Relaxed structures: C2/m Sr2Ru3O10(10-1) on Fm-3m ScS(100)

2 cells of Sr2Ru3O10(10-1) on 9 of ScS(100), with [101] along [011]; the film is strained by −0.1% and −2.9% in the plane and +0.5% along its normal. The learned potential PET-MAD placed the film on the substrate, for up to three pairs of terminations. DFT then relaxed up to 6 Å on each side of the interface, with the rest of the substrate held and the rest of the film rigid, and the same atoms of each slab alone.

The interface (80 O, 24 Ru, 45 S, 45 Sc and 16 Sr atoms), relaxed in r2SCAN+rVV10:
210
Lattice="11.0414 0 0 0 11.0414 0 0 0 38.4" pbc="T T F"
S 1.84 1.835 6.86
S 5.52 1.835 6.86
S 9.201 1.835 6.86
S 1.84 5.516 6.86
S 5.52 5.516 6.86
S 9.201 5.516 6.86
S 1.84 9.196 6.86
S 5.52 9.196 6.86
S 9.201 9.196 6.86
Sc 0 3.675 7.166
Sc 3.68 3.675 7.166
Sc 7.361 3.675 7.166
Sc 0 7.355 7.166
Sc 3.68 7.355 7.166
Sc 7.361 7.355 7.166
Sc 0 11.036 7.166
Sc 3.68 11.036 7.166
Sc 7.361 11.036 7.166
Sc 1.841 1.836 9.545
Sc 5.521 1.836 9.545
Sc 9.202 1.836 9.545
Sc 1.841 5.517 9.545
Sc 5.521 5.517 9.545
Sc 9.202 5.517 9.545
Sc 1.841 9.197 9.545
Sc 5.521 9.197 9.545
Sc 9.202 9.197 9.545
S 3.679 3.676 9.627
S 7.36 3.676 9.627
S 11.04 3.676 9.627
S 3.679 7.356 9.627
S 7.36 7.356 9.627
S 11.04 7.356 9.627
S 3.679 11.037 9.627
S 7.36 11.037 9.627
S 11.04 11.037 9.627
Sc 0 0 12.171
Sc 3.68 0 12.171
Sc 7.361 0 12.171
S 1.84 1.84 12.171
S 5.521 1.84 12.171
S 9.201 1.84 12.171
Sc 0 3.68 12.171
Sc 3.68 3.68 12.171
Sc 7.361 3.68 12.171
S 1.84 5.521 12.171
S 5.521 5.521 12.171
S 9.201 5.521 12.171
Sc 0 7.361 12.171
Sc 3.68 7.361 12.171
Sc 7.361 7.361 12.171
S 1.84 9.201 12.171
S 5.521 9.201 12.171
S 9.201 9.201 12.171
S 0.022 3.642 14.73
S 7.388 7.352 14.742
S 0.02 10.933 14.735
S 3.725 10.974 14.737
S 7.364 11.006 14.711
S 3.687 3.638 14.754
S 7.362 3.644 14.75
S 0.038 7.31 14.751
S 3.671 7.383 14.792
Sc 1.847 1.78 14.887
Sc 9.216 1.799 14.904
Sc 9.223 5.459 14.924
Sc 5.534 1.817 15.018
Sc 5.523 5.492 14.958
Sc 1.859 5.445 15.148
Sc 9.363 9.136 15.65
Sc 5.533 9.21 15.754
Sc 2.011 9.221 15.948
S 1.751 1.609 17.269
S 9.283 1.848 17.33
S 7.532 9.232 17.325
S 9.244 5.224 17.388
S 5.417 5.376 17.363
S 5.51 1.779 17.495
S 1.88 5.157 17.55
S 0.095 8.938 17.564
S 3.841 9.25 17.601
Sc 0.124 3.412 18.438
Sc 3.67 3.354 18.412
Sc 7.195 3.734 18.525
Sc 7.443 6.867 18.479
Sc 7.722 0.337 18.855
Sc 0.08 0.191 19.007
Sc 10.726 6.696 19.356
O 6.197 7.854 19.603
O 9.367 10.758 19.633
Sc 4.193 0.053 19.832
O 2.887 1.81 19.798
O 7.635 2.239 19.801
O 7.12 5.183 19.752
O 8.893 7.232 19.825
O 0.176 2.023 19.861
O 6.129 10.786 19.901
O 0.047 4.767 19.968
O 4.54 3.771 20.077
Sc 4.341 7.407 20.149
O 2.464 6.619 20.431
O 1.213 10.335 20.508
O 3.831 9.314 20.67
Ru 7.238 6.833 21.04
O 0.194 7.599 20.951
Ru 1.949 8.465 20.976
Ru 6.698 1.321 21.215
Ru 1.545 1.137 21.271
Ru 3.034 3.154 21.291
Ru 1.642 4.947 21.276
Sr 9.74 9.335 21.532
O 4.877 1.128 21.6
Sr 9.766 3.284 21.648
O 5.288 6.838 21.829
O 7.644 0.09 22.189
Sr 5.783 4.392 22.152
O 7.918 5.575 22.242
O 7.729 8.223 22.242
Sr 5.775 9.523 22.198
O 7.449 2.732 22.319
O 1.266 2.912 22.3
O 2.065 8.434 22.807
O 1.955 0.353 22.946
O 2.199 5.669 22.938
O 3.647 3.582 23.106
O 9.517 1.512 23.669
O 9.18 4.155 23.833
O 9.577 6.99 23.826
O 4.112 9.83 23.815
O 9.225 9.751 23.818
Ru 8.104 0.236 24.178
Ru 8.017 2.685 24.224
Ru 8.113 5.731 24.161
Ru 8.086 8.216 24.189
Ru 2.306 9.737 24.193
Sr 4.246 1.308 24.279
Ru 2.192 4.233 24.312
Sr 4.266 7.098 24.269
O 6.824 4.248 24.517
O 6.662 6.955 24.512
O 6.892 9.728 24.505
O 6.639 1.41 24.61
Sr 0.717 7.059 24.634
Sr 0.653 1.418 24.732
O 0.468 4.092 24.665
O 0.544 9.739 24.748
O 2.666 2.831 25.547
O 2.666 8.352 25.547
O 2.594 0.058 25.561
O 2.594 5.579 25.561
O 8.646 0.052 26.049
O 8.646 5.573 26.049
O 8.567 2.802 26.061
O 8.567 8.323 26.061
O 4.716 4.216 26.658
O 4.716 9.736 26.658
O 4.469 1.443 26.776
O 4.469 6.964 26.776
O 10.733 1.491 26.864
O 10.733 7.012 26.864
Sr 10.799 4.185 27.079
Sr 10.799 9.706 27.079
Ru 8.959 1.434 27.326
Ru 8.959 6.955 27.326
Ru 3.425 2.944 27.359
Ru 3.419 5.467 27.357
Ru 3.425 8.465 27.359
Ru 3.419 10.987 27.357
Sr 6.982 4.213 27.469
Sr 6.982 9.734 27.469
O 2.317 1.448 27.891
O 2.317 6.968 27.891
O 7.241 1.392 27.965
O 2.069 4.203 27.958
O 7.241 6.912 27.965
O 2.069 9.724 27.958
O 9.364 0.032 28.647
O 9.364 5.552 28.647
O 9.286 2.863 28.652
O 9.286 8.384 28.652
O 4.278 0.046 29.052
O 4.27 2.841 29.053
O 4.278 5.567 29.052
O 4.27 8.361 29.053
O 6.2 4.188 29.92
O 6.2 9.709 29.92
Sr 6.22 1.449 30.186
Sr 6.22 6.97 30.186
Sr 2.654 1.442 30.417
O 11.005 4.197 30.392
Sr 2.654 6.963 30.417
O 11.005 9.718 30.392
Ru 9.784 0.142 30.463
Ru 9.78 2.749 30.452
Ru 9.784 5.662 30.463
Ru 9.78 8.27 30.452
O 0.152 1.448 30.572
O 2.732 4.21 30.564
Ru 4.5 4.207 30.595
O 0.152 6.968 30.572
O 2.732 9.731 30.564
Ru 4.5 9.728 30.595
O 8.708 4.212 31.036
O 8.708 9.732 31.036
O 8.536 1.449 31.133
O 8.536 6.97 31.133
O 4.676 0.108 31.643
O 4.661 2.778 31.637
O 4.676 5.628 31.643
O 4.661 8.299 31.637

The strained slab of C2/m Sr2Ru3O10(10-1) alone (80 O, 24 Ru and 16 Sr atoms), relaxed in r2SCAN+rVV10:
120
Lattice="11.0414 0 0 0 11.0414 0 0 0 25.6" pbc="T T F"
O 6.54 2.608 6.947
O 6.587 8.129 6.946
O 6.589 5.292 6.973
O 6.591 10.816 6.977
O 2.304 1.2 7.298
O 2.325 6.727 7.308
O 2.736 3.969 7.657
O 2.739 9.488 7.68
O 0.196 3.959 7.915
O 0.2 9.484 7.942
Ru 6.738 1.206 7.987
O 8.516 1.238 8.023
Ru 6.763 6.722 7.983
O 8.536 6.703 8.025
Ru 1.479 2.585 8.238
Ru 1.457 5.348 8.22
Ru 1.478 8.101 8.242
Ru 1.463 10.873 8.244
Sr 8.658 3.942 8.267
Sr 8.666 9.49 8.272
O 0.128 6.738 8.405
O 0.127 1.214 8.452
Sr 5.037 3.972 8.463
Sr 5.053 9.469 8.462
O 5.015 1.2 8.662
O 5.036 6.716 8.657
O 6.997 5.357 9.545
O 7 8.057 9.536
O 6.99 10.879 9.541
O 6.967 2.538 9.551
O 2.008 2.501 9.981
O 1.904 5.415 9.977
O 1.976 8.007 9.986
O 1.931 10.953 9.999
O 9.187 1.197 10.682
O 8.936 3.944 10.722
O 4.029 4.045 10.673
O 9.201 6.714 10.687
O 4.014 9.516 10.656
O 8.938 9.473 10.724
Sr 4.263 1.189 11.157
Sr 4.27 6.695 11.165
Ru 7.827 2.438 11.271
Ru 2.322 3.958 11.323
Ru 7.849 5.463 11.266
Ru 7.838 7.959 11.268
Ru 2.319 9.486 11.332
Ru 7.841 10.985 11.268
Sr 0.449 1.224 11.536
Sr 0.463 6.723 11.564
O 0.519 3.929 11.703
O 0.518 9.444 11.692
O 6.775 3.958 11.833
O 6.774 9.474 11.825
O 6.525 1.18 11.941
O 6.534 6.705 11.933
O 2.677 2.595 12.568
O 2.605 5.342 12.581
O 2.677 8.116 12.568
O 2.605 10.863 12.581
O 8.578 2.566 13.082
O 8.656 5.337 13.069
O 8.578 8.087 13.082
O 8.656 10.857 13.069
O 4.727 3.979 13.679
O 4.727 9.5 13.679
O 4.48 1.206 13.796
O 4.48 6.727 13.796
O 10.744 1.255 13.884
O 10.744 6.776 13.884
Sr 10.81 3.948 14.099
Sr 10.81 9.469 14.099
Ru 8.97 1.198 14.347
Ru 8.97 6.718 14.347
Ru 3.436 2.708 14.379
Ru 3.43 5.23 14.378
Ru 3.436 8.229 14.379
Ru 3.43 10.751 14.378
Sr 6.993 3.977 14.489
Sr 6.993 9.498 14.489
O 2.328 1.211 14.911
O 2.328 6.732 14.911
O 7.252 1.155 14.985
O 2.08 3.966 14.979
O 7.252 6.676 14.985
O 2.08 9.487 14.979
O 9.297 2.627 15.673
O 9.375 5.316 15.667
O 9.297 8.147 15.673
O 9.375 10.837 15.667
O 4.281 2.604 16.073
O 4.289 5.33 16.072
O 4.281 8.125 16.073
O 4.289 10.851 16.072
O 6.211 3.951 16.94
O 6.211 9.472 16.94
Sr 6.231 1.213 17.206
Sr 6.231 6.734 17.206
Sr 2.665 1.205 17.437
O 11.016 3.961 17.412
Sr 2.665 6.726 17.437
O 11.016 9.482 17.412
Ru 9.791 2.512 17.472
Ru 9.795 5.426 17.483
Ru 9.791 8.033 17.472
Ru 9.795 10.947 17.483
O 0.163 1.211 17.592
O 2.742 3.974 17.584
Ru 4.511 3.971 17.615
O 0.163 6.732 17.592
O 2.742 9.494 17.584
Ru 4.511 9.491 17.615
O 8.719 3.975 18.057
O 8.719 9.496 18.057
O 8.547 1.213 18.154
O 8.547 6.733 18.154
O 4.672 2.541 18.657
O 4.687 5.392 18.663
O 4.672 8.062 18.657
O 4.687 10.912 18.663

The interface (80 O, 24 Ru, 45 S, 45 Sc and 16 Sr atoms), relaxed in r2SCAN+rVV10:
210
Lattice="11.0414 0 0 0 11.0414 0 0 0 38.4" pbc="T T F"
S 1.84 1.835 6.725
S 5.52 1.835 6.725
S 9.201 1.835 6.725
S 1.84 5.516 6.725
S 5.52 5.516 6.725
S 9.201 5.516 6.725
S 1.84 9.196 6.725
S 5.52 9.196 6.725
S 9.201 9.196 6.725
Sc 0 3.675 7.031
Sc 3.68 3.675 7.031
Sc 7.361 3.675 7.031
Sc 0 7.355 7.031
Sc 3.68 7.355 7.031
Sc 7.361 7.355 7.031
Sc 0 11.036 7.031
Sc 3.68 11.036 7.031
Sc 7.361 11.036 7.031
Sc 1.841 1.836 9.41
Sc 5.521 1.836 9.41
Sc 9.202 1.836 9.41
Sc 1.841 5.517 9.41
Sc 5.521 5.517 9.41
Sc 9.202 5.517 9.41
Sc 1.841 9.197 9.41
Sc 5.521 9.197 9.41
Sc 9.202 9.197 9.41
S 3.679 3.676 9.492
S 7.36 3.676 9.492
S 11.04 3.676 9.492
S 3.679 7.356 9.492
S 7.36 7.356 9.492
S 11.04 7.356 9.492
S 3.679 11.037 9.492
S 7.36 11.037 9.492
S 11.04 11.037 9.492
Sc 0 0 12.036
Sc 3.68 0 12.036
Sc 7.361 0 12.036
S 1.84 1.84 12.036
S 5.521 1.84 12.036
S 9.201 1.84 12.036
Sc 0 3.68 12.036
Sc 3.68 3.68 12.036
Sc 7.361 3.68 12.036
S 1.84 5.521 12.036
S 5.521 5.521 12.036
S 9.201 5.521 12.036
Sc 0 7.361 12.036
Sc 3.68 7.361 12.036
Sc 7.361 7.361 12.036
S 1.84 9.201 12.036
S 5.521 9.201 12.036
S 9.201 9.201 12.036
Sc 1.855 1.876 14.601
S 3.697 3.688 14.601
S 7.36 3.667 14.642
S 3.712 7.332 14.62
S 7.351 7.349 14.628
S 0.016 7.382 14.613
S 3.672 11.023 14.581
S 7.364 11.019 14.64
S 0.009 0.031 14.666
Sc 5.496 1.798 14.714
Sc 9.188 1.844 14.687
S 11.019 3.716 14.656
Sc 1.841 5.556 14.708
Sc 9.207 5.572 14.69
Sc 1.853 9.198 14.666
Sc 9.235 9.2 14.676
Sc 5.517 9.165 14.852
Sc 5.528 5.458 15.047
S 5.327 1.34 17.129
S 1.788 2.147 17.057
Sc 0.112 7.49 17.11
S 1.913 9.277 17.16
S 9.247 1.876 17.28
S 1.85 5.652 17.274
S 9.244 5.739 17.268
S 5.545 8.809 17.288
S 9.352 9.365 17.299
S 5.588 4.952 17.376
Sc 0.269 0.141 17.62
Sc 10.952 3.889 17.676
Sc 7.058 2.856 18.316
Sc 7.155 10.678 18.257
Sc 3.27 0.596 18.605
Sc 7.68 7.553 18.558
Sc 4.505 6.853 18.972
O 1.237 0.244 19.221
Sc 2.602 3.895 19.264
O 6.998 1.175 19.47
O 0.394 3.961 19.47
O 7.252 9.425 19.677
O 3.279 2.137 19.78
O 6.299 6.736 19.755
O 7.726 3.822 19.856
O 3.76 5.308 20.074
O 8.905 7.391 20.053
O 3.415 7.885 20.238
O 3.717 10.659 20.362
Ru 2.206 6.418 20.998
Ru 2.336 9.391 21.039
Ru 2.158 0.765 21.07
Ru 7.419 2.376 21.135
O 1.011 7.987 21.125
Sr 9.38 5.272 21.162
Ru 7.311 7.94 21.167
O 0.84 2.086 21.415
Sr 9.947 9.454 21.38
Ru 1.247 3.866 21.456
Sr 5.777 4.975 21.623
Sr 5.879 10.838 21.622
O 5.691 2.382 21.659
O 0.666 5.58 21.702
O 0.969 10.532 21.808
O 8.191 1.017 22.098
O 7.927 3.72 22.388
O 7.523 6.534 22.449
O 7.557 9.188 22.488
O 2.932 1.047 22.835
O 2.888 6.489 22.814
O 2.992 9.172 22.809
O 2.394 3.718 22.935
O 9.899 7.942 23.455
O 9.707 10.611 23.621
O 10.053 2.456 23.672
O 4.761 4.982 23.71
O 9.648 5.199 23.652
O 4.902 10.638 23.798
Ru 8.696 1.151 24.12
Ru 3.08 10.625 24.119
Sr 4.908 2.356 24.178
Ru 8.599 3.66 24.185
Ru 2.959 5.099 24.164
Ru 8.555 6.677 24.185
Sr 4.949 7.836 24.216
Ru 8.565 9.188 24.225
Sr 1.284 2.223 24.547
Sr 1.247 7.875 24.451
O 7.277 2.336 24.627
O 7.526 10.733 24.63
O 7.485 5.125 24.72
O 1.321 10.571 24.669
O 1.229 5.227 24.762
O 7.253 7.897 24.895
O 3.305 0.963 25.489
O 3.378 3.737 25.476
O 3.305 6.484 25.489
O 3.378 9.257 25.476
O 9.357 0.958 25.977
O 9.279 3.708 25.99
O 9.357 6.479 25.977
O 9.279 9.228 25.99
O 5.484 5.091 26.58
O 5.484 10.612 26.58
O 5.248 2.321 26.71
O 5.248 7.842 26.71
O 0.363 2.418 26.818
O 0.363 7.939 26.818
Sr 0.506 5.131 27.133
Sr 0.506 10.652 27.133
Ru 4.159 0.813 27.207
Ru 4.159 6.333 27.207
Ru 9.634 2.347 27.264
Ru 4.195 3.814 27.256
Ru 9.634 7.868 27.264
Ru 4.195 9.335 27.256
Sr 7.757 5.128 27.369
Sr 7.757 10.648 27.369
O 3.133 2.316 27.808
O 7.87 2.277 27.82
O 3.133 7.837 27.808
O 7.87 7.797 27.82
O 2.847 5.079 27.884
O 2.847 10.599 27.884
O 9.815 3.872 28.547
O 9.815 9.392 28.547
O 9.998 1.039 28.652
O 9.998 6.559 28.652
O 5.005 0.914 28.994
O 5.029 3.813 29.034
O 5.005 6.435 28.994
O 5.029 9.334 29.034
O 0.948 2.582 29.412
O 0.948 8.103 29.412
O 0.887 5.186 29.864
O 0.887 10.706 29.864
Sr 7.107 2.383 30.125
Sr 7.107 7.904 30.125
Ru 10.709 3.668 30.207
Ru 10.709 9.188 30.207
Sr 3.21 2.372 30.336
O 7.042 4.934 30.293
Sr 3.21 7.893 30.336
O 7.042 10.455 30.293
Ru 10.857 1.152 30.391
Ru 5.282 5.227 30.375
Ru 10.857 6.672 30.391
Ru 5.282 10.748 30.375
O 9.439 2.468 30.942
O 9.439 7.988 30.942
O 9.915 5.211 31.067
O 9.915 10.732 31.067
O 5.282 1.267 31.366
O 4.142 4.408 31.411
O 5.282 6.788 31.366
O 4.142 9.928 31.411
O 0.831 1.749 31.72
O 0.831 7.27 31.72

The strained slab of C2/m Sr2Ru3O10(10-1) alone (80 O, 24 Ru and 16 Sr atoms), relaxed in r2SCAN+rVV10:
120
Lattice="11.0414 0 0 0 11.0414 0 0 0 25.6" pbc="T T F"
O 0.853 4.388 6.844
O 0.853 9.909 6.844
O 8.547 1.643 7.077
O 8.546 7.163 7.076
O 7.263 3.975 7.157
O 7.264 9.496 7.157
O 2.849 2.356 7.577
O 3.247 5.141 7.608
O 2.85 7.877 7.577
O 3.247 10.662 7.608
Sr 9.53 5.138 8.141
Sr 9.53 10.659 8.141
Ru 7.47 2.444 8.163
Ru 1.849 3.794 8.185
Ru 7.471 7.964 8.163
Ru 1.849 9.315 8.185
Ru 1.992 0.79 8.368
O 5.706 2.208 8.43
Sr 5.571 5.134 8.428
Ru 1.992 6.311 8.368
O 5.706 7.729 8.43
Sr 5.571 10.654 8.428
O 0.781 2.304 8.72
O 0.781 7.825 8.72
O 0.708 5.212 9.153
O 0.708 10.732 9.153
O 7.959 3.659 9.449
O 7.96 9.18 9.449
O 7.792 1.011 9.498
O 7.792 6.532 9.498
O 2.725 3.765 9.931
O 2.725 9.285 9.931
O 2.866 1.073 10.035
O 2.866 6.594 10.035
O 9.968 2.218 10.713
O 4.854 5.077 10.733
O 9.968 7.738 10.713
O 4.854 10.598 10.733
O 9.667 4.984 10.759
O 9.666 10.505 10.76
Sr 4.944 2.317 11.153
Sr 4.944 7.838 11.153
Ru 8.582 0.968 11.27
Ru 8.638 3.481 11.32
Ru 3.067 5.085 11.284
Ru 8.582 6.488 11.27
Ru 8.638 9.001 11.32
Ru 3.067 10.606 11.284
Sr 1.228 2.358 11.489
Sr 1.228 7.879 11.489
O 7.523 5.017 11.815
O 1.306 5.101 11.799
O 7.524 10.538 11.815
O 1.306 10.622 11.799
O 7.267 2.28 11.854
O 7.267 7.8 11.853
O 3.369 0.941 12.585
O 3.441 3.714 12.571
O 3.369 6.462 12.585
O 3.441 9.235 12.571
O 9.421 0.936 13.073
O 9.342 3.685 13.085
O 9.421 6.456 13.073
O 9.342 9.206 13.085
O 5.548 5.069 13.676
O 5.548 10.59 13.676
O 5.312 2.299 13.805
O 5.312 7.819 13.805
O 0.427 2.396 13.914
O 0.427 7.917 13.914
Sr 0.569 5.109 14.229
Sr 0.569 10.63 14.229
Ru 4.222 0.79 14.302
Ru 4.222 6.311 14.302
Ru 9.697 2.325 14.36
Ru 4.258 3.792 14.352
Ru 9.697 7.846 14.36
Ru 4.258 9.312 14.352
Sr 7.821 5.105 14.465
Sr 7.821 10.626 14.465
O 3.197 2.294 14.904
O 7.933 2.254 14.916
O 3.197 7.815 14.904
O 7.933 7.775 14.916
O 2.91 5.056 14.98
O 2.91 10.577 14.98
O 9.878 3.849 15.643
O 9.878 9.37 15.643
O 10.062 1.016 15.748
O 10.062 6.537 15.748
O 5.069 0.892 16.089
O 5.093 3.791 16.13
O 5.069 6.413 16.089
O 5.093 9.312 16.13
O 1.012 2.56 16.508
O 1.012 8.081 16.508
O 0.95 5.163 16.96
O 0.95 10.684 16.96
Sr 7.171 2.361 17.221
Sr 7.171 7.882 17.221
Ru 10.772 3.645 17.303
Ru 10.772 9.166 17.303
Sr 3.273 2.349 17.432
O 7.105 4.912 17.388
Sr 3.273 7.87 17.432
O 7.105 10.432 17.388
Ru 10.921 1.129 17.486
Ru 5.346 5.205 17.471
Ru 10.921 6.65 17.486
Ru 5.346 10.725 17.471
O 9.503 2.445 18.038
O 9.503 7.966 18.038
O 9.978 5.189 18.162
O 9.978 10.709 18.162
O 5.345 1.245 18.462
O 4.206 4.385 18.506
O 5.345 6.766 18.462
O 4.206 9.906 18.506
O 0.894 1.727 18.816
O 0.894 7.248 18.816
